Relaxed structures: I4/mmm TaNi2(110) on P-6m2 WC(10-11)

4 cells of TaNi2(110) on 6 of WC(10-11), with [3-31] along [10-1-2]; the film is strained by −1.4% and −3.2% in the plane and +1.7% along its normal. The learned potential PET-MAD placed the film on the substrate, for up to three pairs of terminations. DFT then relaxed up to 6 Å on each side of the interface, with the rest of the substrate held and the rest of the film rigid, and the same atoms of each slab alone.

The interface (42 C, 48 Ni, 24 Ta and 42 W atoms), relaxed in r2SCAN+rVV10:
156
Lattice="0 7.5774 0 -8.7147 0 0 0 0 38.4" pbc="T T F"
C -5.812 2.945 6.743
C -2.908 2.945 6.743
C -0.003 2.945 6.743
C -7.265 6.734 6.743
C -4.36 6.734 6.743
C -1.455 6.734 6.743
W -7.26 1.397 7.029
W -4.355 1.397 7.029
W -1.45 1.397 7.029
W -8.713 5.185 7.029
W -5.808 5.185 7.029
W -2.903 5.185 7.029
C -5.81 0.858 8.586
C -2.905 0.858 8.586
C -0.001 0.858 8.586
C -7.263 4.646 8.586
C -4.358 4.646 8.586
C -1.453 4.646 8.586
W -5.811 3.023 8.878
W -2.906 3.023 8.878
W -0.001 3.023 8.878
W -7.263 6.812 8.878
W -4.358 6.812 8.878
W -1.453 6.812 8.878
C -7.264 2.512 10.481
C -4.359 2.512 10.481
C -1.454 2.512 10.481
C -5.811 6.301 10.481
C -2.906 6.301 10.481
C -0.001 6.301 10.481
W -5.81 0.901 10.785
W -2.905 0.901 10.785
W 0 0.901 10.785
W -7.262 4.69 10.785
W -4.357 4.69 10.785
W -1.452 4.69 10.785
C -7.262 0.393 12.364
C -4.357 0.393 12.364
C -1.452 0.393 12.364
C -5.81 4.182 12.364
C -2.905 4.182 12.364
C 0 4.182 12.364
W -7.262 2.566 12.678
W -4.357 2.566 12.678
W -1.452 2.566 12.678
W -5.81 6.355 12.678
W -2.905 6.355 12.678
W 0 6.355 12.678
C -5.81 2.054 14.251
C -2.904 2.059 14.256
C -0.002 2.06 14.253
C -7.265 5.846 14.253
C -4.354 5.846 14.255
C -1.452 5.852 14.254
W -5.809 4.232 14.549
W -7.265 0.444 14.553
W -4.354 0.444 14.554
W -1.453 0.447 14.552
W -2.901 4.237 14.554
W -0.005 4.238 14.552
C -7.26 3.723 16.103
C -4.357 3.723 16.104
C -1.453 3.735 16.132
C -8.713 7.52 16.118
C -5.809 7.496 16.127
C -2.909 7.52 16.118
W -5.809 2.089 16.431
W -7.264 5.895 16.45
W -2.903 2.12 16.458
W -0.004 2.123 16.456
W -4.354 5.893 16.456
W -1.455 5.908 16.459
C -8.684 5.441 18.049
C -7.217 1.575 18.082
C -4.418 1.562 18.086
C -1.453 1.695 18.064
C -5.807 5.3 18.123
C -2.927 5.433 18.058
W -7.255 3.74 18.232
W -4.368 3.724 18.246
W -2.878 0.012 18.275
W -0.025 0.027 18.265
W -1.438 3.842 18.332
W -5.818 7.517 18.279
Ta -5.817 1.991 20.025
Ta -8.057 5.674 20.196
Ta -3.605 5.658 20.191
Ta -1.476 1.809 20.31
Ni -5.822 4.546 20.333
Ni -3.712 0.694 20.545
Ni -1.455 6.962 20.513
Ni -7.899 0.714 20.559
Ni -8.087 3.151 20.573
Ni -3.537 3.203 20.599
Ni -1.468 4.535 20.732
Ni -5.798 6.959 20.701
Ni -7.137 4.702 22.497
Ni -2.771 2.133 22.637
Ni -7.134 2.165 22.6
Ta -4.97 3.449 22.6
Ni -0.591 5.953 22.627
Ni -4.986 0.926 22.653
Ni -0.601 0.892 22.659
Ta -0.593 3.44 22.743
Ni -4.956 5.929 22.712
Ta -7.138 7.232 22.722
Ta -2.796 7.225 22.656
Ni -2.801 4.677 22.752
Ni -6.078 4.042 24.834
Ni -8.252 0.242 24.943
Ni -3.894 0.245 24.895
Ta -6.058 1.523 24.894
Ta -1.716 1.498 24.899
Ni -8.235 2.753 24.933
Ni -3.887 2.774 24.877
Ta -8.232 5.297 24.886
Ta -3.892 5.291 24.923
Ni -1.706 6.539 24.881
Ni -1.704 4.031 24.976
Ni -6.063 6.566 24.95
Ni -4.981 0.863 27.163
Ni -0.623 0.863 27.163
Ni -7.154 2.138 27.163
Ni -2.796 2.138 27.163
Ta -4.978 3.395 27.162
Ta -0.621 3.395 27.162
Ni -7.159 4.652 27.163
Ni -2.802 4.652 27.163
Ni -4.975 5.926 27.163
Ni -0.618 5.926 27.163
Ta -7.157 7.183 27.162
Ta -2.799 7.183 27.162
Ni -8.235 0.226 29.425
Ni -3.877 0.226 29.425
Ta -6.069 1.498 29.39
Ta -1.712 1.498 29.39
Ni -8.262 2.767 29.431
Ni -3.905 2.767 29.431
Ni -6.056 4.014 29.425
Ni -1.698 4.014 29.425
Ta -8.248 5.286 29.39
Ta -3.89 5.286 29.39
Ni -6.083 6.555 29.431
Ni -1.726 6.555 29.431
Ni -4.99 0.879 31.556
Ni -0.633 0.879 31.556
Ni -7.142 2.125 31.558
Ni -2.784 2.125 31.558
Ta -4.978 3.396 31.637
Ta -0.62 3.396 31.637
Ni -7.169 4.668 31.556
Ni -2.812 4.668 31.556
Ni -4.963 5.914 31.558
Ni -0.606 5.914 31.558
Ta -7.156 7.185 31.637
Ta -2.799 7.185 31.637

The strained slab of I4/mmm TaNi2(110) alone (48 Ni and 24 Ta atoms), relaxed in r2SCAN+rVV10:
72
Lattice="0 7.5774 0 -8.7147 0 0 0 0 25.6" pbc="T T F"
Ta -6.069 1.453 7.147
Ta -1.711 1.453 7.147
Ta -8.247 5.242 7.147
Ta -3.89 5.242 7.147
Ni -8.236 0.187 7.276
Ni -3.878 0.187 7.276
Ni -8.259 2.719 7.277
Ni -3.902 2.719 7.277
Ni -6.057 3.976 7.276
Ni -1.7 3.976 7.276
Ni -6.08 6.508 7.277
Ni -1.723 6.508 7.277
Ni -4.997 0.834 9.388
Ni -0.639 0.834 9.388
Ni -7.139 2.075 9.389
Ni -2.781 2.075 9.389
Ta -4.979 3.349 9.425
Ta -0.621 3.349 9.425
Ni -7.176 4.623 9.388
Ni -2.818 4.623 9.388
Ni -4.96 5.864 9.389
Ni -0.603 5.864 9.389
Ta -7.157 7.137 9.425
Ta -2.8 7.137 9.425
Ni -8.254 0.193 11.668
Ni -3.897 0.193 11.668
Ta -6.068 1.454 11.667
Ta -1.711 1.454 11.667
Ni -8.24 2.713 11.669
Ni -3.883 2.713 11.669
Ni -6.075 3.982 11.668
Ni -1.718 3.982 11.668
Ta -8.247 5.243 11.667
Ta -3.889 5.243 11.667
Ni -6.062 6.502 11.669
Ni -1.704 6.502 11.669
Ni -4.98 0.819 13.921
Ni -0.623 0.819 13.921
Ni -7.153 2.093 13.921
Ni -2.796 2.093 13.921
Ta -4.978 3.35 13.92
Ta -0.62 3.35 13.92
Ni -7.159 4.607 13.921
Ni -2.801 4.607 13.921
Ni -4.975 5.882 13.921
Ni -0.617 5.882 13.921
Ta -7.156 7.139 13.92
Ta -2.799 7.139 13.92
Ta -6.068 1.453 16.148
Ta -1.711 1.453 16.148
Ta -8.247 5.242 16.148
Ta -3.89 5.242 16.148
Ni -8.234 0.181 16.183
Ni -3.877 0.181 16.183
Ni -8.262 2.722 16.189
Ni -3.904 2.722 16.189
Ni -6.056 3.97 16.183
Ni -1.698 3.97 16.183
Ni -6.083 6.51 16.189
Ni -1.726 6.51 16.189
Ni -4.99 0.834 18.314
Ni -0.632 0.834 18.314
Ni -7.141 2.08 18.317
Ni -2.784 2.08 18.317
Ni -7.168 4.623 18.314
Ni -2.811 4.623 18.314
Ni -4.963 5.869 18.317
Ni -0.605 5.869 18.317
Ta -4.977 3.352 18.395
Ta -0.62 3.352 18.395
Ta -7.156 7.14 18.395
Ta -2.799 7.14 18.395
